Relaxed surfaces of PrIrSb (Pnma)

Miller indices refer to the conventional cell with roughly a = 7.5 Å, b = 4.6 Å, c = 8.0 Å. A slab's termination, or an adsorbate's site, needn't be the most stable one. Unless it was free, the lattice is the bulk crystal's, which may come from another functional.

A (101) slab (8 Ir, 8 Pr and 8 Sb atoms), relaxed in r2SCAN:
24
Lattice="4.6011 0 0 0 10.9262 0 0 0 24.5424" pbc="T T F"
Pr 1.15 4.435 7.924
Sb 3.451 2.248 8.049
Pr 3.451 9.823 7.959
Sb 3.451 6.544 8.392
Ir 1.15 7.825 8.476
Ir 1.15 1.344 8.977
Ir 3.451 4.43 10.148
Sb 1.15 9.827 10.109
Sb 1.15 3.306 10.97
Pr 1.15 6.652 11.141
Pr 3.451 1.073 11.153
Ir 3.451 9.071 11.282
Ir 1.15 1.855 13.261
Pr 3.451 4.274 13.401
Pr 1.15 9.853 13.389
Sb 3.451 7.621 13.573
Sb 3.451 1.1 14.433
Ir 1.15 6.496 14.394
Ir 3.451 9.582 15.566
Ir 3.451 3.101 16.067
Sb 1.15 4.382 16.15
Sb 1.15 8.678 16.493
Pr 1.15 1.103 16.583
Pr 3.451 6.491 16.619

A (101) slab with O added as an adsorbate (16 Ir, 1 O, 16 Pr and 16 Sb atoms), relaxed in r2SCAN with the first 24 atoms held:
49
Lattice="9.2023 0 0 0 10.9262 0 0 0 24.5424" pbc="T T F"
Pr 1.15 4.435 6.674
Pr 5.751 4.435 6.674
Pr 3.451 9.823 6.709
Pr 8.052 9.823 6.709
Sb 3.451 2.248 6.799
Sb 8.052 2.248 6.799
Sb 3.451 6.544 7.142
Sb 8.052 6.544 7.142
Ir 1.15 7.825 7.226
Ir 5.751 7.825 7.226
Ir 1.15 1.344 7.727
Ir 5.751 1.344 7.727
Ir 3.451 4.43 8.898
Ir 8.052 4.43 8.898
Sb 1.15 9.827 8.859
Sb 5.751 9.827 8.859
Sb 1.15 3.306 9.72
Sb 5.751 3.306 9.72
Pr 3.451 1.073 9.903
Pr 8.052 1.073 9.903
Pr 1.15 6.652 9.891
Pr 5.751 6.652 9.891
Ir 3.451 9.071 10.032
Ir 8.052 9.071 10.032
Pr 8.05 4.217 11.98
Pr 3.454 4.273 11.97
Ir 1.126 2.044 12.156
Ir 5.775 2.043 12.155
Pr 1.145 9.867 12.18
Pr 5.756 9.866 12.18
Sb 3.45 7.596 12.288
Sb 8.052 7.587 12.288
Sb 3.451 1.139 13.152
Ir 1.148 6.48 13.2
Ir 5.753 6.482 13.202
Sb 8.051 1.044 13.349
Sb 1.164 4.046 14.297
Sb 5.738 4.049 14.303
Ir 8.051 9.472 14.302
Ir 3.451 9.597 14.297
Ir 8.052 3.084 14.926
Ir 3.451 3.116 15.03
Pr 8.054 6.252 15.243
Sb 1.163 8.527 15.196
Sb 5.737 8.525 15.197
Pr 3.448 6.241 15.251
Pr 1.464 0.912 15.634
Pr 5.438 0.912 15.634
O 3.451 1.551 16.509

A (101) slab with O added as an adsorbate (16 Ir, 1 O, 16 Pr and 16 Sb atoms), relaxed in r2SCAN with the first 24 atoms held:
49
Lattice="9.2023 0 0 0 10.9262 0 0 0 24.5424" pbc="T T F"
Pr 1.15 4.435 6.674
Pr 5.751 4.435 6.674
Pr 3.451 9.823 6.709
Pr 8.052 9.823 6.709
Sb 3.451 2.248 6.799
Sb 8.052 2.248 6.799
Sb 3.451 6.544 7.142
Sb 8.052 6.544 7.142
Ir 1.15 7.825 7.226
Ir 5.751 7.825 7.226
Ir 1.15 1.344 7.727
Ir 5.751 1.344 7.727
Ir 3.451 4.43 8.898
Ir 8.052 4.43 8.898
Sb 1.15 9.827 8.859
Sb 5.751 9.827 8.859
Sb 1.15 3.306 9.72
Sb 5.751 3.306 9.72
Pr 3.451 1.073 9.903
Pr 8.052 1.073 9.903
Pr 1.15 6.652 9.891
Pr 5.751 6.652 9.891
Ir 3.451 9.071 10.032
Ir 8.052 9.071 10.032
Ir 1.088 1.877 12.011
Ir 5.815 1.877 12.011
Pr 3.451 4.37 12.1
Pr 8.052 4.209 12.167
Pr 1.117 9.866 12.151
Pr 5.785 9.866 12.151
Sb 8.052 7.569 12.305
Sb 3.451 7.719 12.411
Sb 3.451 1.129 13.039
Ir 1.14 6.483 13.155
Ir 5.763 6.482 13.155
Sb 8.052 1.078 13.338
Ir 8.052 9.507 14.275
Ir 3.451 9.653 14.396
Ir 3.451 3.142 14.656
Ir 8.052 3.119 14.869
Sb 1.151 4.336 14.865
Sb 5.751 4.336 14.867
Sb 1.124 8.545 15.182
Sb 5.779 8.545 15.183
Pr 3.451 6.439 15.41
Pr 8.052 6.405 15.388
Pr 1.508 0.925 15.493
Pr 5.395 0.925 15.492
O 3.451 0.035 16.217

A (101) slab with OH added as an adsorbate (1 H, 16 Ir, 1 O, 16 Pr and 16 Sb atoms), relaxed in r2SCAN with the first 24 atoms held:
50
Lattice="9.2023 0 0 0 10.9262 0 0 0 24.5424" pbc="T T F"
Pr 1.15 4.435 6.674
Pr 5.751 4.435 6.674
Pr 3.451 9.823 6.709
Pr 8.052 9.823 6.709
Sb 3.451 2.248 6.799
Sb 8.052 2.248 6.799
Sb 3.451 6.544 7.142
Sb 8.052 6.544 7.142
Ir 1.15 7.825 7.226
Ir 5.751 7.825 7.226
Ir 1.15 1.344 7.727
Ir 5.751 1.344 7.727
Ir 3.451 4.43 8.898
Ir 8.052 4.43 8.898
Sb 1.15 9.827 8.859
Sb 5.751 9.827 8.859
Sb 1.15 3.306 9.72
Sb 5.751 3.306 9.72
Pr 3.451 1.073 9.903
Pr 8.052 1.073 9.903
Pr 1.15 6.652 9.891
Pr 5.751 6.652 9.891
Ir 3.451 9.071 10.032
Ir 8.052 9.071 10.032
Ir 1.102 1.887 12.025
Ir 5.8 1.887 12.025
Pr 3.451 4.312 12.083
Pr 8.052 4.234 12.187
Pr 1.116 9.875 12.153
Pr 5.785 9.875 12.153
Sb 3.451 7.629 12.306
Sb 8.052 7.603 12.317
Sb 3.451 1.079 13.081
Ir 1.148 6.501 13.134
Ir 5.753 6.501 13.134
Sb 8.052 1.091 13.356
Ir 8.052 9.529 14.311
Ir 3.451 9.558 14.278
Ir 3.451 3.149 14.637
Ir 8.052 3.12 14.897
Sb 1.14 4.376 14.877
Sb 5.762 4.376 14.877
Sb 1.155 8.638 15.221
Sb 5.747 8.639 15.221
Pr 3.451 6.461 15.378
Pr 8.052 6.474 15.379
Pr 1.498 1.062 15.541
Pr 5.404 1.062 15.541
O 3.451 0.763 16.973
H 3.451 10.805 17.358

A (101) slab with OH added as an adsorbate (1 H, 16 Ir, 1 O, 16 Pr and 16 Sb atoms), relaxed in r2SCAN with the first 24 atoms held:
50
Lattice="9.2023 0 0 0 10.9262 0 0 0 24.5424" pbc="T T F"
Pr 1.15 4.435 6.674
Pr 5.751 4.435 6.674
Pr 3.451 9.823 6.709
Pr 8.052 9.823 6.709
Sb 3.451 2.248 6.799
Sb 8.052 2.248 6.799
Sb 3.451 6.544 7.142
Sb 8.052 6.544 7.142
Ir 1.15 7.825 7.226
Ir 5.751 7.825 7.226
Ir 1.15 1.344 7.727
Ir 5.751 1.344 7.727
Ir 3.451 4.43 8.898
Ir 8.052 4.43 8.898
Sb 1.15 9.827 8.859
Sb 5.751 9.827 8.859
Sb 1.15 3.306 9.72
Sb 5.751 3.306 9.72
Pr 3.451 1.073 9.903
Pr 8.052 1.073 9.903
Pr 1.15 6.652 9.891
Pr 5.751 6.652 9.891
Ir 3.451 9.071 10.032
Ir 8.052 9.071 10.032
Ir 1.151 1.893 11.972
Ir 5.751 1.857 12.051
Pr 1.151 9.86 12.142
Pr 5.752 9.873 12.146
Pr 3.462 4.262 12.156
Pr 8.041 4.262 12.155
Sb 3.455 7.61 12.315
Sb 8.049 7.61 12.315
Ir 1.151 6.493 13.135
Ir 5.752 6.493 13.142
Sb 3.4 1.079 13.215
Sb 8.103 1.079 13.214
Ir 3.46 9.547 14.297
Ir 8.043 9.548 14.297
Ir 3.469 3.107 14.791
Ir 8.034 3.107 14.79
Sb 1.151 4.366 14.859
Sb 5.752 4.402 14.918
Sb 1.15 8.626 15.176
Sb 5.752 8.653 15.241
Pr 5.752 1.093 15.331
Pr 3.45 6.477 15.395
Pr 8.053 6.477 15.396
Pr 1.15 1.083 15.677
O 1.14 1.025 17.823
H 1.144 1.122 18.773

A (101) slab (16 Ir, 16 Pr and 16 Sb atoms), relaxed in r2SCAN with the first 24 atoms held:
48
Lattice="9.2023 0 0 0 10.9262 0 0 0 24.5424" pbc="T T F"
Pr 1.15 4.435 6.674
Pr 5.751 4.435 6.674
Pr 3.451 9.823 6.709
Pr 8.052 9.823 6.709
Sb 3.451 2.248 6.799
Sb 8.052 2.248 6.799
Sb 3.451 6.544 7.142
Sb 8.052 6.544 7.142
Ir 1.15 7.825 7.226
Ir 5.751 7.825 7.226
Ir 1.15 1.344 7.727
Ir 5.751 1.344 7.727
Ir 3.451 4.43 8.898
Ir 8.052 4.43 8.898
Sb 1.15 9.827 8.859
Sb 5.751 9.827 8.859
Sb 1.15 3.306 9.72
Sb 5.751 3.306 9.72
Pr 3.451 1.073 9.903
Pr 8.052 1.073 9.903
Pr 1.15 6.652 9.891
Pr 5.751 6.652 9.891
Ir 3.451 9.071 10.032
Ir 8.052 9.071 10.032
Ir 1.15 1.864 12.018
Ir 5.752 1.864 12.017
Pr 1.15 9.854 12.142
Pr 5.751 9.853 12.142
Pr 3.451 4.274 12.156
Pr 8.052 4.273 12.154
Sb 3.451 7.622 12.325
Sb 8.052 7.621 12.326
Ir 1.151 6.487 13.147
Ir 5.75 6.487 13.147
Sb 3.451 1.097 13.182
Sb 8.052 1.095 13.18
Ir 3.451 9.584 14.314
Ir 8.052 9.584 14.313
Ir 3.451 3.088 14.829
Ir 8.052 3.09 14.822
Sb 1.15 4.385 14.909
Sb 5.751 4.385 14.91
Sb 1.15 8.666 15.241
Sb 5.751 8.667 15.241
Pr 1.15 1.092 15.33
Pr 5.752 1.092 15.329
Pr 3.451 6.491 15.377
Pr 8.052 6.489 15.378

A (101) slab (8 Ir, 8 Pr and 8 Sb atoms), relaxed in RPBE:
24
Lattice="4.6488 0 0 0 11.0458 0 0 0 24.6308" pbc="T T F"
Pr 1.162 4.498 7.945
Sb 3.487 2.292 8.038
Pr 3.487 9.951 7.986
Sb 3.487 6.627 8.376
Ir 1.162 7.931 8.473
Ir 1.162 1.37 8.984
Sb 1.162 9.95 10.142
Ir 3.487 4.491 10.166
Sb 1.162 3.352 11.013
Pr 3.487 1.097 11.181
Pr 1.162 6.727 11.158
Ir 3.487 9.17 11.306
Ir 1.162 1.875 13.325
Pr 1.162 9.949 13.449
Pr 3.487 4.319 13.473
Sb 3.487 7.694 13.618
Sb 3.487 1.096 14.488
Ir 1.162 6.555 14.464
Ir 3.487 9.676 15.647
Ir 3.487 3.114 16.158
Sb 1.162 4.419 16.255
Pr 1.162 1.095 16.645
Sb 1.162 8.754 16.593
Pr 3.487 6.548 16.686

A (101) slab with N added as an adsorbate (16 Ir, 1 N, 16 Pr and 16 Sb atoms), relaxed in RPBE with the first 26 atoms held:
49
Lattice="9.2975 0 0 0 11.0458 0 0 0 24.6308" pbc="T T F"
Pr 1.162 4.498 6.695
Pr 5.811 4.498 6.695
Pr 3.487 9.951 6.736
Pr 8.135 9.951 6.736
Sb 3.487 2.292 6.788
Sb 8.135 2.292 6.788
Sb 3.487 6.627 7.126
Sb 8.135 6.627 7.126
Ir 1.162 7.931 7.223
Ir 5.811 7.931 7.223
Ir 1.162 1.37 7.734
Ir 5.811 1.37 7.734
Ir 3.487 4.491 8.916
Ir 8.135 4.491 8.916
Sb 1.162 9.95 8.892
Sb 5.811 9.95 8.892
Sb 1.162 3.352 9.763
Sb 5.811 3.352 9.763
Pr 3.487 1.097 9.931
Pr 8.135 1.097 9.931
Pr 1.162 6.727 9.908
Pr 5.811 6.727 9.908
Ir 3.487 9.17 10.056
Ir 8.135 9.17 10.056
Pr 3.487 4.319 12.223
Pr 8.135 4.319 12.223
Ir 1.153 2.059 12.248
Ir 5.82 2.059 12.248
Sb 3.487 7.667 12.346
Pr 1.159 9.986 12.261
Pr 5.815 9.986 12.261
Sb 8.135 7.673 12.352
Sb 3.487 1.173 13.298
Ir 1.158 6.528 13.319
Ir 5.816 6.528 13.319
Sb 8.135 1.085 13.43
Ir 8.135 9.584 14.392
Ir 3.487 9.663 14.371
Sb 1.202 4.058 14.48
Sb 5.771 4.058 14.48
Ir 8.135 3.111 15.122
Ir 3.487 3.069 15.342
Sb 1.166 8.608 15.319
Sb 5.807 8.608 15.319
Pr 8.135 6.33 15.362
Pr 3.487 6.355 15.386
Pr 1.401 0.841 15.757
Pr 5.572 0.841 15.757
N 3.487 1.555 16.56

A (101) slab with N added as an adsorbate (16 Ir, 1 N, 16 Pr and 16 Sb atoms), relaxed in RPBE with the first 26 atoms held:
49
Lattice="9.2975 0 0 0 11.0458 0 0 0 24.6308" pbc="T T F"
Pr 1.162 4.498 6.695
Pr 5.811 4.498 6.695
Pr 3.487 9.951 6.736
Pr 8.135 9.951 6.736
Sb 3.487 2.292 6.788
Sb 8.135 2.292 6.788
Sb 3.487 6.627 7.126
Sb 8.135 6.627 7.126
Ir 1.162 7.931 7.223
Ir 5.811 7.931 7.223
Ir 1.162 1.37 7.734
Ir 5.811 1.37 7.734
Ir 3.487 4.491 8.916
Ir 8.135 4.491 8.916
Sb 1.162 9.95 8.892
Sb 5.811 9.95 8.892
Sb 1.162 3.352 9.763
Sb 5.811 3.352 9.763
Pr 3.487 1.097 9.931
Pr 8.135 1.097 9.931
Pr 1.162 6.727 9.908
Pr 5.811 6.727 9.908
Ir 3.487 9.17 10.056
Ir 8.135 9.17 10.056
Pr 3.487 4.319 12.223
Pr 8.135 4.319 12.223
Ir 5.811 1.885 12.116
Ir 1.162 1.953 12.141
Pr 5.811 9.958 12.205
Pr 1.162 9.938 12.299
Sb 3.485 7.702 12.393
Sb 8.137 7.702 12.393
Ir 1.162 6.363 12.891
Ir 5.811 6.578 13.179
Sb 3.472 1.099 13.286
Sb 8.15 1.099 13.286
Ir 3.474 9.635 14.41
Ir 8.148 9.635 14.41
Sb 1.162 4.285 14.586
Ir 3.556 3.157 14.941
Ir 8.066 3.157 14.941
Sb 5.811 4.555 15.018
Sb 5.811 8.642 15.313
Pr 5.811 1.11 15.436
Pr 1.162 1.3 15.524
Pr 3.144 6.67 15.56
Pr 8.478 6.67 15.56
Sb 1.162 9.275 15.782
N 1.162 7.346 16.548

A (101) slab (16 Ir, 16 Pr and 16 Sb atoms), relaxed in RPBE with the first 26 atoms held:
48
Lattice="9.2975 0 0 0 11.0458 0 0 0 24.6308" pbc="T T F"
Pr 1.162 4.498 6.695
Pr 5.811 4.498 6.695
Pr 3.487 9.951 6.736
Pr 8.135 9.951 6.736
Sb 3.487 2.292 6.788
Sb 8.135 2.292 6.788
Sb 3.487 6.627 7.126
Sb 8.135 6.627 7.126
Ir 1.162 7.931 7.223
Ir 5.811 7.931 7.223
Ir 1.162 1.37 7.734
Ir 5.811 1.37 7.734
Ir 3.487 4.491 8.916
Ir 8.135 4.491 8.916
Sb 1.162 9.95 8.892
Sb 5.811 9.95 8.892
Sb 1.162 3.352 9.763
Sb 5.811 3.352 9.763
Pr 3.487 1.097 9.931
Pr 8.135 1.097 9.931
Pr 1.162 6.727 9.908
Pr 5.811 6.727 9.908
Ir 3.487 9.17 10.056
Ir 8.135 9.17 10.056
Pr 3.487 4.319 12.223
Pr 8.135 4.319 12.223
Ir 1.162 1.878 12.079
Ir 5.811 1.878 12.079
Pr 1.162 9.946 12.201
Pr 5.811 9.946 12.201
Sb 3.487 7.691 12.367
Sb 8.135 7.693 12.368
Sb 3.487 1.093 13.238
Sb 8.135 1.093 13.238
Ir 1.162 6.545 13.211
Ir 5.811 6.545 13.211
Ir 3.487 9.675 14.391
Ir 8.135 9.676 14.391
Ir 3.487 3.106 14.914
Ir 8.135 3.106 14.912
Sb 1.163 4.422 15.011
Sb 5.811 4.422 15.011
Sb 1.162 8.748 15.344
Sb 5.811 8.748 15.344
Pr 1.162 1.088 15.391
Pr 5.811 1.088 15.391
Pr 3.487 6.549 15.437
Pr 8.135 6.548 15.436
